Relaxed structures: amorphous W53B37N10

A learned potential made each cell by melting and quenching, and DFT then relaxed it at 0 K.

A cell of the glass, with its volume free (B36N10W52), relaxed in r2SCAN:
98
Lattice="10.4328 0 0 0 10.4328 0 0 0 10.4328" pbc="T T T"
W 4.202 0.411 0.271
B 3.618 2.873 0.4
W 1.588 4.534 0.391
W 9.856 8.186 0.416
W 1.803 1.652 0.561
B 7.991 1.756 0.665
B 6.964 5.828 0.676
B 1.275 6.836 0.725
W 7.444 9.851 0.728
W 4.916 4.81 0.808
B 7.687 7.421 1.126
W 9.901 2.976 1.186
N 5.507 9.43 1.168
W 1.672 9.423 1.266
W 5.842 2.325 1.425
B 4.301 6.772 1.373
B 2.738 6.076 1.562
W 9.315 5.806 1.723
B 9.778 9.849 1.801
B 0.329 0.798 1.94
B 7.829 3.055 1.907
W 4.021 8.625 2.294
N 4.689 0.927 2.356
W 2.903 3.629 2.473
B 0.645 4.446 2.731
W 8.578 1.017 2.8
W 6.362 6.322 2.809
W 8.51 8.438 2.916
W 2.719 0.763 3.046
B 5.192 4.099 2.973
W 1.169 7.258 2.97
W 6.181 10.128 3.146
B 6.835 3.072 3.305
W 3.829 6.003 3.508
W 0.666 2.281 3.566
W 8.865 3.927 3.665
B 10.315 5.691 3.844
W 0.362 9.937 3.916
N 3.253 7.931 4.029
W 4.975 1.998 4.109
B 6.56 8.151 4.197
B 3.967 4 4.489
B 2.801 2.603 4.572
W 8.301 6.491 4.686
B 9.91 8.111 4.659
W 1.736 4.659 4.845
B 9.471 1.098 4.949
W 6.094 4.617 5.001
W 4.347 9.506 5.058
B 6.192 0.344 5.327
B 3.228 1.078 5.307
W 7.467 2.1 5.344
W 8.121 9.67 5.37
B 0.669 1.173 5.618
B 8.238 4.298 5.753
W 2.624 7.521 5.869
B 0.612 8.61 5.865
W 10.147 3.144 5.988
W 0.081 6.455 6.11
W 6.333 7.438 6.363
N 7.144 3.697 6.64
N 5.409 5.645 6.647
B 6.048 9.621 6.613
W 1.967 10.171 6.681
W 4.791 1.115 6.933
W 3.565 5.026 6.913
B 7.159 0.551 7.016
W 2.235 2.471 7.034
N 4.215 3.094 7.04
B 8.515 7.377 7.061
B 0.977 4.587 7.22
W 9.461 0.907 7.361
N 3.329 7.021 7.633
N 7.722 6.239 7.675
W 8.858 4.526 7.849
W 4.115 8.864 7.922
B 6.802 3.472 8.077
W 10.289 8.691 8.054
W 7.614 9.14 8.348
N 5.873 7.831 8.398
B 1.025 0.594 8.589
B 2.132 4.48 8.591
W 5.983 5.576 8.645
B 2.06 9.567 8.839
N 4.911 0.889 8.924
W 0.319 2.948 8.892
W 0.538 6.16 8.916
W 4.775 3.086 8.988
W 6.952 1.355 9.118
B 2.528 2.94 9.365
W 3.248 6.382 9.602
W 8.404 6.554 9.577
B 1.505 8.077 9.735
B 9.669 4.656 10.043
B 3.139 8.751 9.955
W 9.763 0.518 10.192
W 7.555 3.859 10.202
W 5.765 7.692 10.39

A cell of the glass, with its volume free (B38N10W54), relaxed in r2SCAN:
102
Lattice="10.5945 0 0 0 10.5945 0 0 0 10.5945" pbc="T T T"
B 2.059 10.385 0.036
W 8.778 7.312 0.142
N 9.542 1.531 0.226
N 0.707 4.346 0.33
W 3.221 8.107 0.318
W 2.494 3.01 0.396
B 4.747 10.075 0.624
W 0.712 6.442 0.906
W 6.363 8.556 0.898
W 8.811 10.313 1.144
W 0.594 1.306 1.284
W 5.251 3.324 1.279
W 8.223 2.653 1.397
B 10.036 8.358 1.689
B 3.413 4.644 1.784
B 7.065 4.908 1.8
W 5.155 6.256 1.792
W 3.323 0.756 1.889
W 6.143 0.821 1.888
B 7.383 6.731 1.918
B 8.282 8.245 2.071
W 1.499 9.208 2.083
N 10.278 5.415 2.446
B 3.337 2.991 2.521
W 1.262 4.096 2.6
B 7.215 9.635 2.678
N 7.821 4.193 2.841
W 2.787 6.642 2.878
W 4.595 9.041 2.853
B 1.354 0.436 3.201
B 8.012 0.702 3.166
B 4.768 2.216 3.33
W 0.196 7.019 3.534
B 8.303 7.285 3.459
W 10.104 1.59 3.655
B 4.366 0.551 3.839
W 9.116 9.367 3.84
W 6.802 5.855 3.941
B 2.757 8.687 3.88
W 7.136 2.614 3.999
B 4.762 6.804 4.004
W 4.245 4.431 4.08
W 9.418 4.484 4.062
W 2.469 1.911 4.375
W 6.322 10.282 4.629
B 7.311 8.132 4.744
B 0.499 3.145 4.789
B 2.154 7.386 4.868
B 5.585 8.041 4.95
B 8.295 0.779 4.988
W 1.143 9.569 4.965
B 3.551 6.293 5.147
W 1.744 4.922 5.202
W 9.021 6.881 5.54
B 0.648 7.347 5.683
W 3.803 9.659 5.745
W 5.296 2.454 5.766
B 3.159 3.204 5.91
B 10.353 4.048 6.087
B 6.768 7.09 6.12
W 6.681 4.796 6.277
W 10.092 0.417 6.367
N 5.14 0.513 6.435
W 8.192 2.567 6.542
W 8.201 9.336 6.545
B 8.927 4.783 6.563
B 10.371 8.526 6.643
B 1.835 0.202 6.684
W 2.553 7.128 6.994
W 3.9 4.768 7.122
W 1.313 3.073 7.307
W 3.473 1.449 7.441
W 0.19 5.889 7.361
N 4.157 8.458 7.461
N 9.992 2.004 7.723
N 6.697 9.594 7.766
W 5.334 6.755 7.902
W 6.42 0.957 7.991
W 8.189 6.562 8.03
B 10.089 9.489 8.079
B 7.925 4.341 8.243
B 0.7 8.072 8.198
W 2.618 9.388 8.526
W 5.779 3.461 8.683
W 0.726 0.838 8.796
B 3.381 3.335 8.891
W 5.277 9.228 9.126
W 1.674 4.95 9.207
W 8.523 2.456 9.272
B 10.484 6.928 9.281
W 8.12 9.394 9.275
N 2.631 0.685 9.453
B 6.819 7.514 9.487
W 9.588 4.823 9.846
W 4.485 1.349 9.946
W 4.16 5.178 10.075
W 6.986 5.285 10.235
N 2.447 6.47 10.186
B 5.26 7.099 10.166
W 0.302 9.014 10.182
B 6.607 0.148 10.368
B 6.634 2.018 10.447

A cell of the glass, with its volume free (B36N10W52), relaxed in r2SCAN:
98
Lattice="10.4751 0 0 0 10.4751 0 0 0 10.4751" pbc="T T T"
W 4.509 6.124 0.016
B 5.775 2.956 0.148
W 8.3 3.534 0.323
N 0.107 7.822 0.324
W 6.883 0.919 0.557
N 2.734 2.342 0.697
N 10.152 2.767 0.702
W 7.392 6.311 0.698
W 1.105 9.83 0.741
B 6.033 4.54 0.761
B 1.268 7.375 0.988
W 4.326 1.003 1.148
W 5.974 8.902 1.071
W 8.913 8.98 1.066
N 8.884 5.131 1.412
B 2.538 8.307 1.563
B 4.109 7.6 1.654
W 9.44 1.137 1.795
W 4.097 3.716 1.783
W 1.183 2.609 1.984
B 3.788 9.48 2.007
W 9.88 6.735 2.092
B 6.369 3.715 2.318
N 2.1 4.422 2.367
B 7.636 10.205 2.414
N 0.938 0.65 2.538
B 5.68 2.135 2.459
W 5.409 5.917 2.56
W 2.416 6.485 2.79
B 3.517 0.278 3.125
W 7.434 7.904 3.144
B 4.032 1.922 3.272
B 9.644 3.061 3.281
W 8 4.824 3.299
W 1.827 9.356 3.401
W 5.754 0.137 3.54
W 7.732 2.013 3.492
W 0.406 4.794 3.52
B 9.705 8.339 3.603
W 4.549 8.215 3.813
B 0.564 7.239 3.96
W 2.901 3.881 4.282
W 5.449 3.368 4.362
W 0.138 1.389 4.504
B 6.443 6.484 4.525
W 8.479 9.984 4.58
B 2.543 7.769 5.001
N 1.569 0.03 5.203
W 3.271 1.135 5.219
W 8.911 6.698 5.161
W 4.181 6.03 5.309
B 4.75 9.871 5.436
B 7.252 3.007 5.564
W 9.443 3.832 5.558
W 0.362 8.813 5.615
B 8.512 1.707 5.651
W 1.238 5.976 5.739
W 6.541 8.512 5.927
B 4.002 8.356 6.024
W 6.294 0.958 6.101
W 6.846 5.19 6.255
W 1.527 3.074 6.408
B 8.846 8.419 6.61
B 9.947 1.925 6.797
W 4.456 3.308 6.785
W 8.733 0.082 7.202
B 4.853 5.279 7.247
B 10.157 7.175 7.196
W 1.213 0.339 7.252
B 0.242 4.68 7.296
B 8.997 5.053 7.429
W 2.243 8.039 7.431
W 4.137 10.082 7.534
B 3.088 1.721 7.599
W 7.919 2.886 7.692
W 2.724 5.345 7.907
W 4.969 7.253 7.855
W 7.889 6.938 8.06
B 1.558 2.213 8.428
B 0.848 3.753 8.661
W 6.704 9.582 8.681
W 5.446 1.782 8.751
B 9.613 3.978 8.782
W 9.991 8.837 8.769
B 7.671 1.097 8.952
W 6.087 4.671 8.955
B 8.294 4.959 9.044
N 3.162 6.967 9.048
B 1.68 9.477 9
W 10.004 1.74 9.295
N 1.835 4.48 9.47
W 2.622 0.862 9.643
B 6.191 7.474 9.64
W 3.542 3.463 9.679
B 4.951 10.33 9.793
B 7.758 8.137 9.96
W 3.54 8.705 10.084
N 9.857 10.424 10.393

A cell of the glass, with its volume free (B38N10W54), relaxed in r2SCAN:
102
Lattice="10.5548 0 0 0 10.5548 0 0 0 10.5548" pbc="T T T"
B 0.193 8.888 0.019
W 7.3 0.42 0.436
W 8.563 8.287 0.423
B 8.515 4.063 0.618
W 4.19 6.17 0.569
W 9.928 0.258 0.778
W 1.848 10.11 0.98
B 3.942 2.29 1.131
W 6.306 3.127 1.07
B 2.155 4.857 1.107
W 1.548 2.562 1.341
B 3.377 8.355 1.343
N 9.634 6.759 1.364
B 6.141 7.067 1.466
W 10.497 4.807 1.817
W 4.467 0.106 1.873
B 5.818 5.42 2.077
W 9.032 2.403 2.152
B 7.854 4.452 2.258
W 0.156 8.258 2.285
W 6.763 9.028 2.416
B 8.534 0.001 2.51
W 3.828 4.153 2.521
B 4.865 2.208 2.561
W 2.202 6.62 2.607
W 8.015 6.641 2.652
B 2.338 1.084 2.888
W 6.67 1.082 3.224
W 0.28 0.399 3.283
B 7.296 3.196 3.271
W 4.874 7.106 3.408
W 2.662 9.312 3.402
B 0.903 5.139 3.803
B 8.772 0.883 4.049
N 2.401 4.863 3.967
W 1.472 2.911 4.173
W 9.304 4.422 4.241
N 3.033 7.483 4.22
W 6.419 4.902 4.285
B 6.829 7.839 4.32
W 8.721 9.157 4.343
W 3.907 1.456 4.538
B 9.928 2.162 4.49
W 10.265 6.956 4.575
B 8.044 6.365 4.822
W 5.522 9.646 4.792
B 0.571 9.296 4.868
N 5.925 1.158 5.125
N 4.859 5.97 5.092
N 3.481 10.001 5.112
W 7.764 2.449 5.34
W 3.842 4.281 5.417
W 9.763 0.43 6.013
W 1.386 5.459 6.029
W 2.336 8.098 6.012
N 2.454 1.893 6.108
B 8.378 7.36 6.185
B 5.969 3.661 6.409
W 5.958 7.123 6.378
B 5.895 1.774 6.492
B 1.952 3.282 6.612
W 10.081 3.335 6.611
W 7.841 5.083 6.637
B 1.109 9.965 6.661
W 7.549 9.425 6.751
W 10.326 8.188 6.883
B 5.272 9.231 7.008
W 3.41 10.448 7.02
B 7.916 0.955 7.239
W 4.105 2.459 7.417
B 3.04 4.518 7.528
W 1.161 1.431 7.738
B 9.384 1.639 7.906
B 1.763 6.93 7.892
W 5.107 4.997 8.122
W 7.367 2.833 8.172
B 6.13 8.563 8.292
B 9.234 4.321 8.407
W 3.865 7.829 8.41
W 5.92 0.482 8.49
W 8.099 7.439 8.451
W 1.023 4.626 8.574
N 8.147 5.344 8.713
B 2.972 5.836 8.784
B 5.903 6.924 8.807
W 1.623 9.291 8.801
W 9.483 10.187 8.819
B 10.264 7.912 9.208
B 7.407 9.45 9.247
B 1.462 2.708 9.655
W 3.263 1.146 9.795
N 6.695 2.009 9.882
W 9.832 2.655 9.861
B 1 1.036 10.006
W 9.698 5.769 10.046
W 3.404 3.8 10.076
N 5.359 4.464 10.097
B 4.955 0.005 10.341
B 3.559 9.291 10.296
W 1.608 7.012 10.396
W 6.907 5.683 10.459
W 5.697 8.563 10.478

A cell of the glass, with its volume free (B36N10W52), relaxed in r2SCAN:
98
Lattice="10.4444 0 0 0 10.4444 0 0 0 10.4444" pbc="T T T"
B 4.441 2.427 0.092
W 5.156 7.643 0.069
B 0.189 0.247 0.22
W 0.17 5.329 0.211
W 8.142 7.373 0.347
W 2.514 7.19 0.807
B 4.236 5.634 0.855
W 6.605 2.237 0.973
B 3.909 9.217 0.981
W 9.659 2.262 1.215
W 1.84 9.993 1.599
B 8.032 0.666 1.701
B 9.129 4.648 1.784
N 0.685 8.221 1.845
W 6.723 5.242 1.897
N 1.218 5.778 1.918
W 4.403 0.803 1.974
W 4.363 3.606 2.038
W 1.384 3.665 1.953
W 6.647 9.35 2.073
B 2.317 1.707 2.168
B 7.956 3.405 2.175
W 9.572 9.716 2.266
B 5.627 7.281 2.358
B 7.374 7.249 2.477
W 9.798 6.654 2.671
B 1.689 8.142 2.979
N 2.988 4.186 3.228
B 5.702 1.883 3.308
W 3.847 8.87 3.326
B 2.574 0.576 3.387
W 2.74 6.237 3.359
N 4.656 7.009 3.455
B 8.245 8.254 3.513
W 8.024 1.425 3.621
W 0.562 1.609 3.675
B 5.862 0.155 3.849
W 9.269 3.985 3.818
W 6.496 3.695 4.16
N 0.743 3.755 4.265
B 0.985 7.386 4.329
B 9.58 10.355 4.289
W 7.669 6.272 4.617
W 3.826 1.724 4.735
W 1.416 9.708 4.692
W 4.913 5.674 4.959
W 2.544 4.109 5.195
W 7.108 9.24 5.163
W 9.631 8.27 5.318
N 3.267 8.895 5.25
W 0.044 5.74 5.543
B 8.188 2.727 5.687
W 6.155 1.475 5.832
B 8.58 4.508 5.912
B 6.105 7.401 5.865
B 4.642 3.404 6.018
W 2.477 7.032 6.019
W 0.161 2.938 6.139
W 9.206 0.602 6.251
B 1.13 0.883 6.725
B 4.678 6.979 6.707
W 3.5 10.323 6.729
W 6.649 4.096 6.921
B 7.185 10.389 7.101
B 1.585 4.805 7.15
W 7.89 6.499 7.168
B 10.059 7.198 7.317
W 2.506 2.561 7.397
W 3.943 5.007 7.522
W 0.767 9.254 7.511
B 5.506 0.285 7.596
N 2.56 8.226 7.663
W 5.819 8.643 7.782
W 9.748 4.589 7.976
W 8.521 8.847 8.048
W 8.002 2.247 8.113
N 6.09 5.55 8.161
B 2.052 0.551 8.312
W 4.924 2.328 8.303
B 5.083 6.659 8.443
W 1.441 6.572 8.544
W 0.052 1.585 8.802
B 9.547 6.736 9.009
B 10.083 9.989 9.168
W 2.949 9.189 9.349
N 6.87 1.411 9.55
B 8.555 5.327 9.649
B 3.779 6.153 9.567
B 9.411 3.429 9.78
W 5.245 0.09 9.932
W 5.634 4.486 9.895
B 6.857 8.881 9.868
W 2.894 4.161 9.962
W 8.25 0.073 10.201
B 0.756 3.199 10.229
W 2.381 1.525 10.301
W 0.15 8.302 10.32
N 7.337 5.493 10.38

A cell of the glass, with its volume free (B38N10W54), relaxed in r2SCAN:
102
Lattice="10.6108 0 0 0 10.6108 0 0 0 10.6108" pbc="T T T"
W 8.125 5.957 0.15
W 1.178 10.239 0.088
W 10.187 2.051 0.251
N 4.531 6.396 0.512
W 4.709 4.429 0.609
B 3.095 5.935 0.658
B 1.737 1.683 0.801
N 6.727 4.63 0.832
W 4.699 0.165 0.883
B 2.376 4.435 0.918
W 9.264 10.104 1.033
B 0.143 7.228 1.112
B 3.082 9.152 1.09
W 5.211 8.155 1.303
B 9.134 7.874 1.423
B 8.506 1.561 1.785
W 6.441 2.676 1.821
W 3.626 2.611 2.044
B 3.191 7.713 2.161
B 9.537 2.792 2.271
W 0.94 3.419 2.338
W 1.495 6.056 2.367
B 8.366 6.782 2.475
B 0.262 10.269 2.484
W 2.385 0.319 2.554
B 10.13 7.057 2.75
W 6.986 10.531 2.657
B 9.334 0.499 2.999
B 4.903 0.96 3.016
N 4.312 4.509 2.98
N 6.248 8.546 3.056
N 7.416 3.949 3.169
W 9.293 4.871 3.228
B 7.396 7.713 3.446
W 1.503 8.536 3.389
W 9.346 8.965 3.681
W 4.361 9.313 3.666
B 1.939 2.177 3.758
W 4.089 6.483 3.869
W 8.172 2.245 4.008
B 0.79 4.989 4.245
W 5.589 3.538 4.278
W 2.783 4.075 4.406
W 0.407 0.598 4.553
B 2.023 6.234 4.572
N 7.095 0.559 4.78
W 3.585 1.335 4.811
B 2.44 9.981 4.912
N 5.582 5.524 4.974
W 10.467 6.954 5.121
B 8.248 7.385 5.132
W 6.802 9.105 5.117
B 0.776 9.177 5.523
N 9.839 1.952 5.565
N 7.062 3.223 5.577
B 4.922 7.907 5.557
W 10.081 3.979 5.689
B 8.628 5.711 5.703
W 2.669 7.896 5.854
B 4.269 3.031 6.092
W 8.594 0.38 6.192
W 6.123 1.57 6.281
W 4.183 5.254 6.539
W 6.677 6.457 6.508
W 4.408 9.954 6.454
W 1.427 5.471 6.665
B 10.493 10.081 6.729
B 0.068 1.607 6.871
W 2.161 2.865 6.9
W 1.983 0.13 7.134
B 3.972 1.48 7.148
W 8.779 8.548 7.127
W 7.96 3.762 7.239
B 4.357 7.573 7.244
W 0.888 8.35 7.819
B 6.099 4.867 7.901
W 9.49 5.972 7.916
W 6.16 8.673 7.929
B 2.849 6.865 8.033
B 7.611 1.507 8.074
W 4.574 3.309 8.377
B 7.617 10.367 8.401
W 0.112 3.3 8.492
W 9.803 0.42 8.699
W 5.413 0.689 8.8
B 0.883 6.283 8.81
B 7.873 7.239 8.848
B 8.694 2.49 9.085
W 4.936 6.393 9.079
W 2.525 4.749 9.187
W 3.562 9.264 9.264
W 2.664 1.655 9.355
B 8.917 4.291 9.394
W 6.809 3.625 9.713
N 5.321 8.325 9.764
W 9.879 8.025 9.902
W 7.31 9.014 10.236
W 1.925 7.516 10.391
W 7.401 1.099 10.458
B 4.961 2.238 10.512
B 1.5 3.234 10.562
W 0.042 5.165 10.578
